Relaxed structures from a DFT study of these cases:
- a single Mo adatom on bare tetragonal W2N(001), of the β-Mo2N type
- a 2-atom Mo cluster on bare tetragonal W2N(001), of the β-Mo2N type
- a 3-atom Mo cluster on bare tetragonal W2N(001), of the β-Mo2N type
- a 4-atom Mo cluster on bare tetragonal W2N(001), of the β-Mo2N type
- a 5-atom Mo cluster on bare tetragonal W2N(001), of the β-Mo2N type
- a 6-atom Mo cluster on bare tetragonal W2N(001), of the β-Mo2N type

They can include metastable forms and reference structures, such as a clean host or a free molecule. Learned potentials proposed many of the starting structures, and made any amorphous part.

A slab (Mo4N32W64), relaxed in PBEsol with the first 48 atoms held:
100
Lattice="12.1025 0 0 0 12.1025 0 0 0 24.8" pbc="T T F"
W 3.026 0 2
W 9.077 0 2
W 0 3.026 2
W 6.051 3.026 2
W 3.026 6.051 2
W 9.077 6.051 2
W 0 9.077 2
W 6.051 9.077 2
N 4.538 1.513 2.143
N 10.59 1.513 2.143
N 1.513 4.538 2.143
N 7.564 4.538 2.143
N 4.538 7.564 2.143
N 10.59 7.564 2.143
N 1.513 10.59 2.143
N 7.564 10.59 2.143
W 0 0 2.286
W 6.051 0 2.286
W 3.026 3.026 2.286
W 9.077 3.026 2.286
W 0 6.051 2.286
W 6.051 6.051 2.286
W 3.026 9.077 2.286
W 9.077 9.077 2.286
W 1.513 1.513 3.96
W 7.564 1.513 3.96
W 4.538 4.538 3.96
W 10.59 4.538 3.96
W 1.513 7.564 3.96
W 7.564 7.564 3.96
W 4.538 10.59 3.96
W 10.59 10.59 3.96
N 3.026 0 4.103
N 9.077 0 4.103
N 0 3.026 4.103
N 6.051 3.026 4.103
N 3.026 6.051 4.103
N 9.077 6.051 4.103
N 0 9.077 4.103
N 6.051 9.077 4.103
W 4.538 1.513 4.246
W 10.59 1.513 4.246
W 1.513 4.538 4.246
W 7.564 4.538 4.246
W 4.538 7.564 4.246
W 10.59 7.564 4.246
W 1.513 10.59 4.246
W 7.564 10.59 4.246
N 7.553 1.519 6.047
N 4.545 4.528 6.047
N 10.57 4.542 6.041
N 7.568 7.544 6.041
W 6.06 0.003 6.12
N 1.506 1.531 6.093
W 3.029 3.034 6.121
W 9.029 3.048 6.081
W 0.011 6.039 6.11
W 6.074 6.004 6.081
N 1.531 7.556 6.055
W 9.065 9.088 6.109
N 4.556 10.583 6.093
N 10.582 10.608 6.055
W 12.026 0.093 6.18
W 3.119 9.001 6.18
W 3.118 0.092 6.325
W 6.041 3.016 6.338
W 12.091 3.084 6.294
W 3.001 6.027 6.311
W 9.055 6.029 6.298
W 12.001 8.975 6.259
W 6.109 9.065 6.294
W 9.053 12.078 6.311
W 1.478 10.554 7.728
W 7.615 1.509 8.042
W 10.636 1.604 8.036
W 7.564 4.538 7.969
W 1.516 4.573 7.983
W 4.535 4.589 8.042
W 10.543 4.555 8.033
W 7.581 7.517 8.033
W 4.63 7.611 8.036
W 7.599 10.592 7.982
W 4.495 1.469 8.066
W 1.523 1.648 8.144
W 1.41 7.559 8.117
W 10.595 7.57 8.06
W 10.585 10.487 8.117
W 4.674 10.6 8.144
N 6.141 0.034 8.312
N 3.06 3.115 8.312
N 9.05 3.051 8.32
N 6.077 6.025 8.32
N 12.067 5.974 8.303
N 9 9.042 8.302
N 11.979 1.58 9.408
N 4.606 8.953 9.408
Mo 2.686 11.763 9.626
Mo 0.07 9.147 9.674
Mo 2.731 9.31 9.712
Mo 0.233 11.808 9.712

A slab (Mo4N32W64, net moment 0.5 μB), relaxed in r2SCAN+rVV10 with the first 48 atoms held:
100
Lattice="12.1025 0 0 0 12.1025 0 0 0 24.8" pbc="T T F"
W 3.026 0 2
W 9.077 0 2
W 0 3.026 2
W 6.051 3.026 2
W 3.026 6.051 2
W 9.077 6.051 2
W 0 9.077 2
W 6.051 9.077 2
N 4.538 1.513 2.143
N 10.59 1.513 2.143
N 1.513 4.538 2.143
N 7.564 4.538 2.143
N 4.538 7.564 2.143
N 10.59 7.564 2.143
N 1.513 10.59 2.143
N 7.564 10.59 2.143
W 0 0 2.286
W 6.051 0 2.286
W 3.026 3.026 2.286
W 9.077 3.026 2.286
W 0 6.051 2.286
W 6.051 6.051 2.286
W 3.026 9.077 2.286
W 9.077 9.077 2.286
W 1.513 1.513 3.96
W 7.564 1.513 3.96
W 4.538 4.538 3.96
W 10.59 4.538 3.96
W 1.513 7.564 3.96
W 7.564 7.564 3.96
W 4.538 10.59 3.96
W 10.59 10.59 3.96
N 3.026 0 4.103
N 9.077 0 4.103
N 0 3.026 4.103
N 6.051 3.026 4.103
N 3.026 6.051 4.103
N 9.077 6.051 4.103
N 0 9.077 4.103
N 6.051 9.077 4.103
W 4.538 1.513 4.246
W 10.59 1.513 4.246
W 1.513 4.538 4.246
W 7.564 4.538 4.246
W 4.538 7.564 4.246
W 10.59 7.564 4.246
W 1.513 10.59 4.246
W 7.564 10.59 4.246
W 9.031 3.071 5.939
W 0.046 12.057 5.939
W 6.036 0.013 6.137
N 1.511 1.497 6.084
N 7.565 1.528 6.084
W 3.041 3.015 6.135
N 4.536 4.539 6.069
N 10.574 4.536 6.084
W 6.037 6.067 6.115
W 12.093 6.066 6.135
N 1.514 7.561 6.069
N 7.563 7.567 6.069
W 3.041 9.061 6.114
W 9.089 9.062 6.137
N 4.541 10.588 6.069
N 10.604 10.591 6.084
W 3.031 0.008 6.345
W 6.046 3.018 6.345
W 0.126 3.152 6.308
W 3.068 6.094 6.347
W 9.083 6.054 6.344
W 6.01 9.036 6.347
W 12.096 9.074 6.344
W 8.951 11.977 6.307
W 10.59 1.513 7.85
W 4.538 1.514 7.992
N 9.039 3.064 8.023
W 7.578 4.529 7.99
W 4.538 7.565 7.999
W 10.591 7.564 7.99
W 1.5 10.6 7.99
N 0.04 12.064 8.025
W 7.55 1.349 8.149
W 1.528 1.678 8.15
W 1.511 4.537 8.053
W 4.594 4.546 8.071
W 10.753 4.555 8.149
W 7.56 7.509 8.071
W 1.519 7.622 8.071
W 4.485 10.586 8.071
W 7.568 10.593 8.052
W 10.427 10.575 8.149
N 3.11 3.073 8.366
N 0.047 6.136 8.365
N 6.031 6.073 8.365
N 9.032 8.993 8.367
N 3.048 9.058 8.364
N 5.968 12.058 8.367
Mo 9.305 0.229 9.859
Mo 11.875 2.8 9.859
Mo 11.717 0.386 10.048
Mo 9.461 2.645 10.047

A slab (Mo4N32W64), relaxed in RPBE with the first 48 atoms held:
100
Lattice="12.1025 0 0 0 12.1025 0 0 0 24.8" pbc="T T F"
W 3.026 0 2
W 9.077 0 2
W 0 3.026 2
W 6.051 3.026 2
W 3.026 6.051 2
W 9.077 6.051 2
W 0 9.077 2
W 6.051 9.077 2
N 4.538 1.513 2.143
N 10.59 1.513 2.143
N 1.513 4.538 2.143
N 7.564 4.538 2.143
N 4.538 7.564 2.143
N 10.59 7.564 2.143
N 1.513 10.59 2.143
N 7.564 10.59 2.143
W 0 0 2.286
W 6.051 0 2.286
W 3.026 3.026 2.286
W 9.077 3.026 2.286
W 0 6.051 2.286
W 6.051 6.051 2.286
W 3.026 9.077 2.286
W 9.077 9.077 2.286
W 1.513 1.513 3.96
W 7.564 1.513 3.96
W 4.538 4.538 3.96
W 10.59 4.538 3.96
W 1.513 7.564 3.96
W 7.564 7.564 3.96
W 4.538 10.59 3.96
W 10.59 10.59 3.96
N 3.026 0 4.103
N 9.077 0 4.103
N 0 3.026 4.103
N 6.051 3.026 4.103
N 3.026 6.051 4.103
N 9.077 6.051 4.103
N 0 9.077 4.103
N 6.051 9.077 4.103
W 4.538 1.513 4.246
W 10.59 1.513 4.246
W 1.513 4.538 4.246
W 7.564 4.538 4.246
W 4.538 7.564 4.246
W 10.59 7.564 4.246
W 1.513 10.59 4.246
W 7.564 10.59 4.246
W 9.038 3.065 6.02
W 0.04 12.063 6.02
N 1.515 1.5 6.14
N 7.562 1.526 6.14
N 4.538 4.536 6.129
N 10.577 4.54 6.14
N 1.51 7.564 6.129
N 7.567 7.564 6.129
N 4.538 10.592 6.129
N 10.603 10.588 6.14
W 6.041 0.015 6.222
W 3.036 3.01 6.221
W 6.044 6.059 6.186
W 12.087 6.062 6.221
W 3.033 9.069 6.186
W 9.092 9.067 6.221
W 3.03 0.007 6.421
W 6.047 3.019 6.421
W 0.103 3.129 6.367
W 3.057 6.082 6.41
W 9.084 6.056 6.421
W 6.02 9.046 6.41
W 12.096 9.072 6.421
W 8.974 12 6.366
W 10.589 1.513 8
W 4.538 1.513 8.104
N 9.039 3.063 8.14
W 1.503 4.529 8.149
W 7.569 4.533 8.098
W 4.538 7.564 8.101
W 10.59 7.564 8.104
W 1.507 10.595 8.098
W 7.574 10.599 8.149
N 0.038 12.065 8.139
W 4.576 4.552 8.165
W 7.551 7.527 8.164
W 1.526 7.602 8.165
W 4.501 10.577 8.165
W 7.568 1.354 8.252
W 1.509 1.671 8.252
W 10.748 4.535 8.252
W 10.431 10.594 8.252
N 3.102 3.071 8.507
N 0.045 6.128 8.507
N 6.029 6.073 8.504
N 9.032 9.001 8.506
N 3.047 9.055 8.504
N 5.975 12.057 8.507
Mo 9.304 0.226 10.056
Mo 11.877 2.8 10.056
Mo 11.748 0.356 10.201
Mo 9.434 2.67 10.201

A slab (Mo4N32W64, net moment 0.4 μB), relaxed in r2SCAN+rVV10 with the first 48 atoms held:
100
Lattice="12.1025 0 0 0 12.1025 0 0 0 24.8" pbc="T T F"
W 3.026 0 2
W 9.077 0 2
W 0 3.026 2
W 6.051 3.026 2
W 3.026 6.051 2
W 9.077 6.051 2
W 0 9.077 2
W 6.051 9.077 2
N 4.538 1.513 2.143
N 10.59 1.513 2.143
N 1.513 4.538 2.143
N 7.564 4.538 2.143
N 4.538 7.564 2.143
N 10.59 7.564 2.143
N 1.513 10.59 2.143
N 7.564 10.59 2.143
W 0 0 2.286
W 6.051 0 2.286
W 3.026 3.026 2.286
W 9.077 3.026 2.286
W 0 6.051 2.286
W 6.051 6.051 2.286
W 3.026 9.077 2.286
W 9.077 9.077 2.286
W 1.513 1.513 3.96
W 7.564 1.513 3.96
W 4.538 4.538 3.96
W 10.59 4.538 3.96
W 1.513 7.564 3.96
W 7.564 7.564 3.96
W 4.538 10.59 3.96
W 10.59 10.59 3.96
N 3.026 0 4.103
N 9.077 0 4.103
N 0 3.026 4.103
N 6.051 3.026 4.103
N 3.026 6.051 4.103
N 9.077 6.051 4.103
N 0 9.077 4.103
N 6.051 9.077 4.103
W 4.538 1.513 4.246
W 10.59 1.513 4.246
W 1.513 4.538 4.246
W 7.564 4.538 4.246
W 4.538 7.564 4.246
W 10.59 7.564 4.246
W 1.513 10.59 4.246
W 7.564 10.59 4.246
W 3.063 9.04 5.871
W 6.056 0.003 6.141
W 12.04 0.062 6.075
N 1.506 1.52 6.077
N 7.555 1.523 6.067
W 3.006 3.029 6.13
W 9.046 3.055 6.113
N 4.541 4.541 6.06
N 10.581 4.548 6.067
W 6.079 6.023 6.112
W 12.1 6.044 6.142
N 1.526 7.572 6.094
N 7.563 7.565 6.06
W 9.075 9.096 6.133
N 4.531 10.577 6.093
N 10.584 10.598 6.077
W 9.063 0.007 6.336
W 3.133 0.1 6.315
W 12.093 3.038 6.337
W 2.98 6.012 6.34
W 9.05 6.042 6.349
W 12.001 8.966 6.316
W 6.09 9.121 6.34
W 6.059 3.051 6.351
N 3.06 9.041 7.902
W 10.545 1.555 7.959
W 1.514 4.498 7.997
W 7.551 4.55 7.989
W 4.543 7.557 7.955
W 1.579 10.523 7.95
W 7.601 10.588 7.996
W 1.567 1.425 8.133
W 4.468 1.494 8.07
W 7.586 1.524 8.07
W 10.574 4.516 8.07
W 4.524 4.595 8.064
W 7.508 7.573 8.064
W 10.61 7.633 8.069
W 10.673 10.53 8.134
N 11.966 0.133 8.204
W 1.338 7.487 8.173
W 4.614 10.762 8.171
N 3.026 3.063 8.328
N 9.035 9.073 8.33
N 6.143 0.057 8.374
N 9.027 3.073 8.37
N 6.065 6.035 8.356
N 12.043 5.956 8.375
Mo 0.479 9.416 9.903
Mo 2.693 11.627 9.905
Mo 3.018 9.078 10.044
Mo 1.934 10.178 11.751

A slab (Mo4N32W64), relaxed in RPBE with the first 48 atoms held:
100
Lattice="12.1025 0 0 0 12.1025 0 0 0 24.8" pbc="T T F"
W 3.026 0 2
W 9.077 0 2
W 0 3.026 2
W 6.051 3.026 2
W 3.026 6.051 2
W 9.077 6.051 2
W 0 9.077 2
W 6.051 9.077 2
N 4.538 1.513 2.143
N 10.59 1.513 2.143
N 1.513 4.538 2.143
N 7.564 4.538 2.143
N 4.538 7.564 2.143
N 10.59 7.564 2.143
N 1.513 10.59 2.143
N 7.564 10.59 2.143
W 0 0 2.286
W 6.051 0 2.286
W 3.026 3.026 2.286
W 9.077 3.026 2.286
W 0 6.051 2.286
W 6.051 6.051 2.286
W 3.026 9.077 2.286
W 9.077 9.077 2.286
W 1.513 1.513 3.96
W 7.564 1.513 3.96
W 4.538 4.538 3.96
W 10.59 4.538 3.96
W 1.513 7.564 3.96
W 7.564 7.564 3.96
W 4.538 10.59 3.96
W 10.59 10.59 3.96
N 3.026 0 4.103
N 9.077 0 4.103
N 0 3.026 4.103
N 6.051 3.026 4.103
N 3.026 6.051 4.103
N 9.077 6.051 4.103
N 0 9.077 4.103
N 6.051 9.077 4.103
W 4.538 1.513 4.246
W 10.59 1.513 4.246
W 1.513 4.538 4.246
W 7.564 4.538 4.246
W 4.538 7.564 4.246
W 10.59 7.564 4.246
W 1.513 10.59 4.246
W 7.564 10.59 4.246
W 3.062 9.041 5.961
N 1.501 1.521 6.135
N 7.555 1.519 6.127
N 4.531 4.542 6.119
N 10.583 4.547 6.127
N 7.561 7.572 6.118
N 10.581 10.601 6.135
W 12.051 0.052 6.157
W 2.999 3.028 6.225
W 9.059 3.044 6.188
W 0.003 6.047 6.22
W 6.06 6.042 6.171
N 1.522 7.572 6.151
W 9.075 9.103 6.225
N 4.531 10.581 6.15
W 6.056 12.099 6.22
W 9.063 0.007 6.411
W 3.112 0.086 6.378
W 12.095 3.039 6.411
W 6.059 3.053 6.414
W 2.99 6.029 6.414
W 9.05 6.043 6.413
W 12.017 8.99 6.377
W 6.074 9.112 6.413
N 3.054 9.049 8.03
W 10.549 1.553 8.072
W 1.506 4.513 8.106
W 7.55 4.553 8.092
W 4.549 7.554 8.078
W 1.555 10.547 8.1
W 7.59 10.597 8.106
W 1.587 1.455 8.231
W 4.479 1.487 8.161
W 7.58 1.538 8.164
W 10.565 4.522 8.164
W 4.532 4.583 8.156
W 7.52 7.571 8.156
W 10.616 7.623 8.161
W 10.648 10.515 8.231
N 11.982 0.12 8.313
W 1.345 7.523 8.276
W 4.58 10.757 8.276
N 6.132 0.058 8.502
N 3.035 3.074 8.482
N 9.028 3.074 8.519
N 6.066 6.037 8.492
N 12.044 5.97 8.502
N 9.029 9.067 8.481
Mo 0.479 9.42 10.1
Mo 2.683 11.624 10.101
Mo 3.035 9.067 10.202
Mo 1.961 10.146 11.964

A slab (Mo5N32W64), relaxed in PBEsol with the first 48 atoms held:
101
Lattice="12.1025 0 0 0 12.1025 0 0 0 24.8" pbc="T T F"
W 3.026 0 2
W 9.077 0 2
W 0 3.026 2
W 6.051 3.026 2
W 3.026 6.051 2
W 9.077 6.051 2
W 0 9.077 2
W 6.051 9.077 2
N 4.538 1.513 2.143
N 10.59 1.513 2.143
N 1.513 4.538 2.143
N 7.564 4.538 2.143
N 4.538 7.564 2.143
N 10.59 7.564 2.143
N 1.513 10.59 2.143
N 7.564 10.59 2.143
W 0 0 2.286
W 6.051 0 2.286
W 3.026 3.026 2.286
W 9.077 3.026 2.286
W 0 6.051 2.286
W 6.051 6.051 2.286
W 3.026 9.077 2.286
W 9.077 9.077 2.286
W 1.513 1.513 3.96
W 7.564 1.513 3.96
W 4.538 4.538 3.96
W 10.59 4.538 3.96
W 1.513 7.564 3.96
W 7.564 7.564 3.96
W 4.538 10.59 3.96
W 10.59 10.59 3.96
N 3.026 0 4.103
N 9.077 0 4.103
N 0 3.026 4.103
N 6.051 3.026 4.103
N 3.026 6.051 4.103
N 9.077 6.051 4.103
N 0 9.077 4.103
N 6.051 9.077 4.103
W 4.538 1.513 4.246
W 10.59 1.513 4.246
W 1.513 4.538 4.246
W 7.564 4.538 4.246
W 4.538 7.564 4.246
W 10.59 7.564 4.246
W 1.513 10.59 4.246
W 7.564 10.59 4.246
W 3.054 9.039 5.901
W 12.052 0.053 5.969
W 6.073 0.005 6.143
N 1.515 1.524 6.07
N 7.567 1.517 6.057
W 3.055 3.045 6.122
W 9.063 3.034 6.106
N 4.55 4.536 6.067
N 10.582 4.537 6.056
W 6.086 5.986 6.085
W 12.073 6.033 6.098
N 1.502 7.584 6.103
N 7.56 7.561 6.052
W 9.057 9.091 6.12
N 4.548 10.591 6.076
N 10.591 10.608 6.08
W 9.079 -0.001 6.327
W 3.163 0.141 6.25
W 12.1 3.005 6.308
W 6.09 3.055 6.329
W 3.001 6.043 6.298
W 9.024 6.005 6.312
W 11.982 8.992 6.338
W 6.122 9.17 6.29
N 3.17 9.211 7.931
W 1.619 10.67 7.881
N 12.085 0.075 8.039
W 10.589 1.516 7.983
W 10.566 4.445 8.048
W 1.548 4.491 8.042
W 7.564 4.541 7.992
W 7.532 7.588 8.045
W 7.535 10.594 7.996
W 1.668 1.471 8.139
W 4.514 1.505 8.055
W 7.599 1.54 8.05
W 4.484 4.669 8.116
W 4.487 7.558 8.067
W 10.538 7.552 8.051
W 10.506 10.465 8.133
W 4.553 10.793 8.147
W 1.327 7.269 8.169
N 3.083 3.057 8.301
N 11.957 5.909 8.295
N 6.12 6.035 8.264
N 8.983 9.061 8.349
N 6.153 0.079 8.364
N 9.05 3.021 8.356
Mo 0.205 9.164 9.603
Mo 3.1 6.423 9.731
Mo 2.668 9.131 9.871
Mo 2.733 11.795 9.871
Mo 0.248 11.594 9.981

A slab (Mo5N32W64), relaxed in PBEsol with the first 48 atoms held:
101
Lattice="12.1025 0 0 0 12.1025 0 0 0 24.8" pbc="T T F"
W 3.026 0 2
W 9.077 0 2
W 0 3.026 2
W 6.051 3.026 2
W 3.026 6.051 2
W 9.077 6.051 2
W 0 9.077 2
W 6.051 9.077 2
N 4.538 1.513 2.143
N 10.59 1.513 2.143
N 1.513 4.538 2.143
N 7.564 4.538 2.143
N 4.538 7.564 2.143
N 10.59 7.564 2.143
N 1.513 10.59 2.143
N 7.564 10.59 2.143
W 0 0 2.286
W 6.051 0 2.286
W 3.026 3.026 2.286
W 9.077 3.026 2.286
W 0 6.051 2.286
W 6.051 6.051 2.286
W 3.026 9.077 2.286
W 9.077 9.077 2.286
W 1.513 1.513 3.96
W 7.564 1.513 3.96
W 4.538 4.538 3.96
W 10.59 4.538 3.96
W 1.513 7.564 3.96
W 7.564 7.564 3.96
W 4.538 10.59 3.96
W 10.59 10.59 3.96
N 3.026 0 4.103
N 9.077 0 4.103
N 0 3.026 4.103
N 6.051 3.026 4.103
N 3.026 6.051 4.103
N 9.077 6.051 4.103
N 0 9.077 4.103
N 6.051 9.077 4.103
W 4.538 1.513 4.246
W 10.59 1.513 4.246
W 1.513 4.538 4.246
W 7.564 4.538 4.246
W 4.538 7.564 4.246
W 10.59 7.564 4.246
W 1.513 10.59 4.246
W 7.564 10.59 4.246
W 0.025 12.069 5.894
W 9.027 3.078 5.995
W 6.038 0.023 6.123
N 1.522 1.508 6.071
N 7.564 1.528 6.066
W 3.042 3.028 6.141
N 4.544 4.538 6.058
N 10.595 4.546 6.066
W 0.023 6.069 6.105
W 6.042 6.056 6.103
N 1.523 7.558 6.066
N 7.56 7.558 6.056
W 3.053 9.016 6.084
W 9.05 9.054 6.093
N 4.536 10.585 6.052
N 10.584 10.603 6.098
W 3.098 0.085 6.291
W 6.052 3.03 6.329
W 0.132 3.162 6.258
W 9.066 6.027 6.311
W 3.063 6.076 6.331
W 6.005 9.035 6.313
W 12.086 9.067 6.305
W 8.957 12.009 6.322
N 0.132 0.118 7.932
W 10.661 1.563 7.852
W 4.517 1.509 7.996
W 4.567 4.563 8.049
W 7.565 4.551 7.977
W 7.537 7.478 8.048
W 10.632 7.527 8.046
W 4.546 7.565 7.988
W 4.506 10.608 8.044
W 7.508 10.579 8.048
W 7.524 1.387 8.12
W 1.542 1.7 8.135
N 9.023 3.086 8.099
W 1.483 4.539 8.052
W 10.725 4.484 8.138
W 1.466 7.704 8.121
W 1.464 10.6 8.066
W 10.398 10.316 8.163
N 0.046 6.073 8.271
N 8.931 8.944 8.29
N 3.102 9.054 8.263
N 5.965 12.092 8.346
N 3.123 3.099 8.366
N 6.025 6.045 8.357
Mo 9.271 0.074 9.62
Mo 0.075 9.409 9.693
Mo 11.72 0.106 9.886
Mo 11.883 2.736 9.854
Mo 9.505 2.491 10.047

A slab (Mo5N32W64), relaxed in PBEsol with the first 48 atoms held:
101
Lattice="12.1025 0 0 0 12.1025 0 0 0 24.8" pbc="T T F"
W 3.026 0 2
W 9.077 0 2
W 0 3.026 2
W 6.051 3.026 2
W 3.026 6.051 2
W 9.077 6.051 2
W 0 9.077 2
W 6.051 9.077 2
N 4.538 1.513 2.143
N 10.59 1.513 2.143
N 1.513 4.538 2.143
N 7.564 4.538 2.143
N 4.538 7.564 2.143
N 10.59 7.564 2.143
N 1.513 10.59 2.143
N 7.564 10.59 2.143
W 0 0 2.286
W 6.051 0 2.286
W 3.026 3.026 2.286
W 9.077 3.026 2.286
W 0 6.051 2.286
W 6.051 6.051 2.286
W 3.026 9.077 2.286
W 9.077 9.077 2.286
W 1.513 1.513 3.96
W 7.564 1.513 3.96
W 4.538 4.538 3.96
W 10.59 4.538 3.96
W 1.513 7.564 3.96
W 7.564 7.564 3.96
W 4.538 10.59 3.96
W 10.59 10.59 3.96
N 3.026 0 4.103
N 9.077 0 4.103
N 0 3.026 4.103
N 6.051 3.026 4.103
N 3.026 6.051 4.103
N 9.077 6.051 4.103
N 0 9.077 4.103
N 6.051 9.077 4.103
W 4.538 1.513 4.246
W 10.59 1.513 4.246
W 1.513 4.538 4.246
W 7.564 4.538 4.246
W 4.538 7.564 4.246
W 10.59 7.564 4.246
W 1.513 10.59 4.246
W 7.564 10.59 4.246
W 3.052 9.041 5.896
W 12.051 0.054 5.972
W 6.07 0.003 6.141
N 1.516 1.52 6.071
N 7.571 1.513 6.056
W 3.056 3.044 6.105
W 9.069 3.03 6.104
N 4.549 4.533 6.063
N 10.586 4.533 6.057
W 6.08 5.988 6.084
W 12.075 6.029 6.095
N 1.508 7.577 6.103
N 7.56 7.56 6.052
W 9.06 9.095 6.121
N 4.548 10.587 6.073
N 10.59 10.607 6.072
W 9.08 0.002 6.328
W 3.159 0.139 6.255
W 6.093 3.049 6.33
W 12.097 3.002 6.311
W 3.008 6.043 6.314
W 9.03 6.008 6.311
W 11.98 8.986 6.323
W 6.122 9.165 6.291
N 3.16 9.194 7.93
W 1.591 10.647 7.854
W 7.597 1.54 8.049
W 10.595 1.519 7.979
W 7.573 4.541 7.989
W 10.562 4.451 8.049
W 7.536 7.585 8.044
W 7.538 10.589 7.995
N 12.064 0.057 8.059
W 1.657 1.458 8.144
W 4.51 1.506 8.054
W 1.551 4.501 8.051
W 4.495 4.671 8.12
W 4.501 7.577 8.066
W 10.535 7.554 8.051
W 10.535 10.46 8.124
W 4.556 10.779 8.139
W 1.309 7.299 8.165
N 3.075 3.048 8.271
N 11.954 5.919 8.292
N 6.131 6.027 8.261
N 8.987 9.065 8.348
N 6.149 0.073 8.362
N 9.053 3.017 8.356
Mo 0.198 9.168 9.619
Mo 3.097 6.35 9.663
Mo 2.653 9.175 9.879
Mo 2.777 11.803 9.86
Mo 0.363 11.605 10.013

A slab (Mo5N32W64), relaxed in PBEsol with the first 48 atoms held:
101
Lattice="12.1025 0 0 0 12.1025 0 0 0 24.8" pbc="T T F"
W 3.026 0 2
W 9.077 0 2
W 0 3.026 2
W 6.051 3.026 2
W 3.026 6.051 2
W 9.077 6.051 2
W 0 9.077 2
W 6.051 9.077 2
N 4.538 1.513 2.143
N 10.59 1.513 2.143
N 1.513 4.538 2.143
N 7.564 4.538 2.143
N 4.538 7.564 2.143
N 10.59 7.564 2.143
N 1.513 10.59 2.143
N 7.564 10.59 2.143
W 0 0 2.286
W 6.051 0 2.286
W 3.026 3.026 2.286
W 9.077 3.026 2.286
W 0 6.051 2.286
W 6.051 6.051 2.286
W 3.026 9.077 2.286
W 9.077 9.077 2.286
W 1.513 1.513 3.96
W 7.564 1.513 3.96
W 4.538 4.538 3.96
W 10.59 4.538 3.96
W 1.513 7.564 3.96
W 7.564 7.564 3.96
W 4.538 10.59 3.96
W 10.59 10.59 3.96
N 3.026 0 4.103
N 9.077 0 4.103
N 0 3.026 4.103
N 6.051 3.026 4.103
N 3.026 6.051 4.103
N 9.077 6.051 4.103
N 0 9.077 4.103
N 6.051 9.077 4.103
W 4.538 1.513 4.246
W 10.59 1.513 4.246
W 1.513 4.538 4.246
W 7.564 4.538 4.246
W 4.538 7.564 4.246
W 10.59 7.564 4.246
W 1.513 10.59 4.246
W 7.564 10.59 4.246
W 9.04 3.063 5.988
W 0.037 12.066 5.989
W 6.034 0.008 6.12
N 1.516 1.511 6.071
N 7.561 1.515 6.071
W 3.043 3.018 6.12
N 4.538 4.543 6.058
N 10.588 4.542 6.071
W 6.037 6.066 6.111
W 12.095 6.068 6.12
N 1.517 7.563 6.058
N 7.56 7.565 6.058
W 3.04 9.062 6.111
W 9.085 9.06 6.12
N 4.539 10.585 6.058
N 10.592 10.586 6.071
W 3.033 0.01 6.319
W 6.044 3.015 6.319
W 0.109 3.134 6.298
W 3.058 6.083 6.332
W 9.087 6.058 6.319
W 6.019 9.045 6.331
W 12.093 9.07 6.319
W 8.968 11.994 6.298
W 10.589 1.513 7.938
W 4.539 1.513 7.986
N 9.031 3.071 8.036
W 7.554 4.548 7.983
W 4.539 7.564 7.991
W 10.59 7.564 7.986
W 1.523 10.58 7.984
N 0.046 12.057 8.038
W 7.512 1.378 8.133
W 1.565 1.647 8.133
W 1.497 4.522 8.057
W 4.591 4.538 8.055
W 10.724 4.591 8.133
W 7.565 7.512 8.055
W 1.512 7.616 8.055
W 10.455 10.538 8.133
W 4.487 10.59 8.055
W 7.581 10.606 8.056
N 3.107 3.067 8.324
N 0.042 6.133 8.324
N 6.031 6.072 8.34
N 9.035 8.996 8.324
N 3.046 9.056 8.34
N 5.97 12.06 8.325
Mo 9.284 0.207 9.799
Mo 11.897 2.821 9.797
Mo 11.822 0.279 10.068
Mo 9.354 2.748 10.067
Mo 10.593 1.52 11.675

A slab (Mo5N32W64), relaxed in PBEsol with the first 48 atoms held:
101
Lattice="12.1025 0 0 0 12.1025 0 0 0 24.8" pbc="T T F"
W 3.026 0 2
W 9.077 0 2
W 0 3.026 2
W 6.051 3.026 2
W 3.026 6.051 2
W 9.077 6.051 2
W 0 9.077 2
W 6.051 9.077 2
N 4.538 1.513 2.143
N 10.59 1.513 2.143
N 1.513 4.538 2.143
N 7.564 4.538 2.143
N 4.538 7.564 2.143
N 10.59 7.564 2.143
N 1.513 10.59 2.143
N 7.564 10.59 2.143
W 0 0 2.286
W 6.051 0 2.286
W 3.026 3.026 2.286
W 9.077 3.026 2.286
W 0 6.051 2.286
W 6.051 6.051 2.286
W 3.026 9.077 2.286
W 9.077 9.077 2.286
W 1.513 1.513 3.96
W 7.564 1.513 3.96
W 4.538 4.538 3.96
W 10.59 4.538 3.96
W 1.513 7.564 3.96
W 7.564 7.564 3.96
W 4.538 10.59 3.96
W 10.59 10.59 3.96
N 3.026 0 4.103
N 9.077 0 4.103
N 0 3.026 4.103
N 6.051 3.026 4.103
N 3.026 6.051 4.103
N 9.077 6.051 4.103
N 0 9.077 4.103
N 6.051 9.077 4.103
W 4.538 1.513 4.246
W 10.59 1.513 4.246
W 1.513 4.538 4.246
W 7.564 4.538 4.246
W 4.538 7.564 4.246
W 10.59 7.564 4.246
W 1.513 10.59 4.246
W 7.564 10.59 4.246
W 5.99 0.049 6.035
N 4.529 4.535 6.049
N 7.558 7.543 6.048
N 10.622 10.568 6
N 1.527 1.509 6.075
N 7.579 1.552 6.055
W 3.029 3.036 6.116
N 10.596 4.545 6.07
W 6.027 6.049 6.08
W 0 6.052 6.102
N 1.532 7.552 6.056
W 9.09 9.045 6.117
W 3.034 9.054 6.117
N 4.542 10.588 6.06
W 0.089 12.047 6.114
W 9.095 0.007 6.241
W 9.015 3.102 6.17
W 6.058 3.001 6.328
W 0.067 3.092 6.318
W 3.014 6.042 6.346
W 9.067 6.034 6.319
W 5.994 8.979 6.289
W 12.095 9.046 6.303
W 3.039 12.085 6.32
W 4.552 1.537 7.947
W 10.622 1.477 7.908
W 7.476 10.582 7.894
W 1.505 4.546 7.985
W 4.578 4.512 8.046
W 4.576 7.574 8.011
W 7.561 1.319 8.114
W 1.596 1.52 8.127
W 7.648 4.558 8.074
W 10.576 4.6 8.135
W 1.476 7.611 8.06
W 7.551 7.557 8.117
W 10.517 7.667 8.082
W 4.567 10.466 8.066
W 10.62 10.6 8.062
W 1.552 10.678 8.085
N 5.912 12.099 8.233
N 3.041 3.073 8.335
N 6.055 6.036 8.272
N 0.001 6.071 8.297
N 3.002 9.046 8.332
N 1.417 0.015 9.424
N 9.078 4.348 9.418
N 8.953 8.077 9.497
Mo 11.599 0.102 9.705
Mo 9.224 2.408 9.65
Mo 8.97 11.3 9.938
Mo 7.482 9.346 10.049
Mo 10.277 9.29 10.25
